Relaxed surfaces of La3BiO (Pm-3m)

Miller indices refer to the conventional cell with roughly a = 5.1 Å. A slab's termination, or an adsorbate's site, needn't be the most stable one. Unless it was free, the lattice is the bulk crystal's, which may come from another functional.

A (100) slab (3 Bi, 9 La and 3 O atoms), relaxed in r2SCAN+rVV10 with the first 5 atoms held:
15
Lattice="5.0459 0 0 0 5.0459 0 0 0 28.2546" pbc="T T F"
Bi 0 0 12.866
La 2.523 2.523 12.866
La 2.523 0 15.389
La 0 2.523 15.389
O 2.523 2.523 15.389
La 2.523 2.523 7.858
Bi 0 0 7.966
O 2.523 2.523 10.251
La 2.523 0 10.459
La 0 2.523 10.459
Bi 0 0 17.949
La 2.523 2.523 17.92
La 2.523 0 20.439
La 0 2.523 20.439
O 2.523 2.523 20.507

A (111) slab (10 Bi, 30 La and 10 O atoms), relaxed in r2SCAN+rVV10:
50
Lattice="7.1359 0 0 0 12.3598 0 0 0 30.2061" pbc="T T F"
O 0 12.221 8.326
La 0 10.059 8.913
La 1.778 0.984 9.241
La 5.358 0.984 9.241
Bi 0 3.962 9.219
La 3.568 4.229 9.341
La 1.729 6.861 9.327
La 5.407 6.861 9.327
Bi 3.568 10.235 9.326
O 0 8.366 10.576
O 3.568 2.03 10.672
La 0 6.177 12.145
Bi 0 -0.001 12.153
La 1.803 3.094 12.182
La 5.333 3.094 12.182
Bi 3.568 6.221 12.183
La 1.764 9.268 12.161
La 5.372 9.268 12.161
La 3.568 0.01 12.262
O 0 4.122 13.633
O 3.568 10.262 13.664
La 0 2.06 15.103
Bi 3.568 2.06 15.103
La 1.786 5.152 15.078
La 5.35 5.152 15.078
Bi 0 8.24 15.103
La 3.568 8.24 15.103
La 1.786 11.327 15.128
La 5.35 11.327 15.128
O 3.568 6.217 16.542
O 0 12.357 16.573
La 3.568 4.11 17.945
La 1.803 1.026 18.025
La 5.333 1.026 18.025
La 1.764 7.211 18.045
La 5.372 7.211 18.045
Bi 3.568 10.259 18.023
Bi 0 4.121 18.054
La 0 10.303 18.062
O 3.568 2.09 19.534
O 0 8.113 19.63
Bi 3.568 6.245 20.881
La 1.729 9.619 20.879
La 5.407 9.619 20.879
La 3.568 12.251 20.865
Bi 0 0.158 20.987
La 1.778 3.136 20.965
La 5.358 3.136 20.965
La 0 6.421 21.293
O 0 4.259 21.88

A (221) slab (7 Bi, 21 La and 7 O atoms), relaxed in r2SCAN+rVV10 with the first 12 atoms held:
35
Lattice="7.1359 0 0 3.568 10.7039 0 0 0 27.4137" pbc="T T F"
Bi 3.568 8.325 12.025
La 7.136 8.325 12.025
O 3.568 0 12.866
La 1.784 5.352 12.866
La 5.352 5.352 12.866
La 3.568 2.379 13.707
Bi 7.136 2.379 13.707
O 3.568 4.757 14.548
La 5.352 10.109 14.548
La 8.92 10.109 14.548
La 3.568 7.136 15.389
Bi 7.136 7.136 15.389
La 1.775 1.902 7.943
La 5.361 1.902 7.943
La 3.568 9.567 8.499
Bi 7.136 9.577 8.67
La 5.305 6.313 9.393
La 8.967 6.313 9.393
O 7.136 1.17 9.477
Bi 3.568 3.527 10.415
La 7.136 3.573 10.516
O 7.136 6.094 11.084
La 1.775 0.623 11.198
La 5.361 0.623 11.198
La 1.794 4.223 16.259
La 5.342 4.223 16.259
O 3.568 9.597 16.354
Bi 3.568 1.172 17.096
La 7.136 1.415 17.19
O 7.136 3.784 17.899
La 5.356 8.923 17.978
La 8.916 8.923 17.978
Bi 3.568 6.035 18.662
O 7.136 7.861 19.021
La 7.136 5.652 19.187

A (211) slab (12 Bi, 36 La and 12 O atoms), relaxed in r2SCAN+rVV10:
60
Lattice="7.1359 0 0 0 17.4794 0 0 0 27.9998" pbc="T T F"
La 1.748 0.285 8.169
La 5.388 0.285 8.169
Bi 0 3.093 8.832
O 0 16.094 8.768
La 3.568 2.678 8.902
La 3.568 11.563 8.992
Bi 0 11.916 8.957
O 0 7.182 9.321
La 1.775 5.829 9.806
La 5.361 5.829 9.806
La 1.732 14.687 9.814
La 5.404 14.687 9.814
La 0 9.043 10.547
O 3.568 13.06 10.75
O 3.568 4.391 10.818
La 0 0.185 10.912
Bi 3.568 8.763 10.878
Bi 3.568 17.448 11.01
La 1.793 2.903 11.935
La 5.343 2.903 11.935
La 1.802 11.776 12.111
La 5.334 11.776 12.111
O 0 10.156 12.805
Bi 0 5.843 12.885
Bi 0 14.659 12.886
La 3.568 5.725 13.02
La 3.568 14.523 13.01
O 0 1.465 13.063
La 1.768 8.736 13.939
La 5.368 8.736 13.939
La 1.8 0.004 14.061
La 5.336 0.004 14.061
O 3.568 7.275 14.937
La 0 3.015 14.98
La 0 11.696 14.989
Bi 3.568 2.897 15.115
Bi 3.568 11.56 15.114
O 3.568 16.063 15.195
La 1.766 14.443 15.889
La 5.37 14.443 15.889
La 1.775 5.837 16.064
La 5.36 5.837 16.064
Bi 0 8.771 16.99
La 3.568 8.555 17.088
Bi 0 17.457 17.122
O 0 4.348 17.181
O 0 13.159 17.25
La 3.568 17.176 17.453
La 1.793 2.911 18.194
La 5.343 2.911 18.194
La 1.836 11.532 18.185
La 5.3 11.532 18.185
O 3.568 1.557 18.678
Bi 3.568 14.303 19.043
La 0 14.656 19.008
La 0 6.062 19.098
Bi 3.568 5.647 19.168
O 3.568 10.125 19.232
La 1.82 8.454 19.83
La 5.316 8.454 19.83
